Relaxed structures: In0.25Ga0.75As0.1875Sb0.8125/In0.125Ga0.875Sb on GaSb(001)

Each layer is strained to the substrate's lattice, and an alloy is one quasirandom cell.

A superlattice of the two layers (As4Ga37In11Sb44), relaxed in r2SCAN:
96
Lattice="8.6394 0 0 0 8.6394 0 0 0 37.0707" pbc="T T T"
Ga 0.012 4.385 0.699
Ga 4.308 4.368 0.78
In 0.118 8.578 0.776
Ga 4.197 8.572 0.804
Sb 2.138 4.436 2.257
Sb 6.503 4.399 2.253
As 2.245 8.518 2.324
Sb 6.399 8.566 2.263
In 2.159 2.083 3.778
Ga 6.48 6.5 3.847
Ga 2.18 6.557 3.82
In 6.495 2.149 3.911
Sb 0.011 6.517 5.356
Sb 4.326 6.502 5.362
Sb 0.052 2.123 5.599
Sb 4.281 2.133 5.551
Ga 4.324 4.37 6.899
Ga 8.637 4.397 6.948
Ga 4.25 8.581 7.007
Ga 0.084 8.553 7.051
Sb 2.193 4.441 8.397
As 2.187 8.502 8.404
Sb 6.444 4.356 8.474
Sb 6.466 8.612 8.487
In 2.172 2.065 9.855
Ga 2.26 6.564 9.943
Ga 6.454 2.155 9.969
Ga 6.356 6.498 10.041
Sb 0.018 6.454 11.37
As 4.28 6.536 11.43
Sb 8.578 2.211 11.503
Sb 4.366 2.125 11.558
Ga 4.307 4.475 12.828
Ga 0.004 4.385 12.962
Ga 4.265 8.501 12.997
In 0.074 8.594 13.122
Sb 2.206 4.41 14.402
Sb 6.429 4.459 14.41
As 2.3 8.528 14.524
Sb 6.361 8.522 14.603
In 2.252 2.093 15.986
Ga 2.216 6.527 15.972
In 6.402 2.229 16.079
Ga 6.436 6.429 16.151
Sb 0.059 6.418 17.5
Sb 0.033 2.247 17.656
Sb 4.264 6.462 17.654
Sb 4.294 2.163 17.866
Ga 0.065 4.382 19.177
In 0.023 8.599 19.206
Ga 4.264 4.378 19.276
Ga 4.285 8.571 19.258
Sb 6.507 4.439 20.67
Sb 2.14 4.349 20.834
Sb 6.399 8.525 20.788
Sb 2.228 8.624 20.893
In 6.481 2.193 22.308
Ga 2.175 2.179 22.363
Ga 6.475 6.449 22.368
Ga 2.165 6.471 22.406
Sb 0.079 2.159 23.95
Sb 4.329 6.461 23.912
Sb 8.631 6.478 23.906
Sb 4.255 2.172 23.959
Ga 0.011 4.328 25.449
Ga 4.311 4.327 25.446
Ga 0.009 8.629 25.449
Ga 4.313 8.627 25.443
Sb 6.481 0 26.968
Sb 2.174 4.328 26.965
Sb 6.467 4.316 26.95
Sb 2.16 8.626 26.983
Ga 2.175 2.172 28.486
Ga 6.463 2.169 28.485
Ga 2.174 6.463 28.489
Ga 6.463 6.466 28.486
Sb 4.32 2.15 30.036
Sb 8.637 2.239 29.973
Sb 0.008 6.396 29.968
Sb 4.308 6.485 30.028
Ga 4.317 4.322 31.538
Ga 0.005 4.322 31.577
In 0.022 8.633 31.594
Ga 4.296 8.631 31.574
Sb 2.187 4.305 33.093
Sb 6.456 4.376 33.069
Sb 2.256 0.018 33.234
Sb 6.38 8.561 33.15
Ga 2.2 6.434 34.65
Ga 2.213 2.209 34.717
Ga 6.43 6.452 34.687
In 6.434 2.166 34.764
Sb 0.011 6.412 36.109
Sb 0.113 2.234 36.283
Sb 4.296 6.459 36.256
Sb 4.209 2.158 36.427
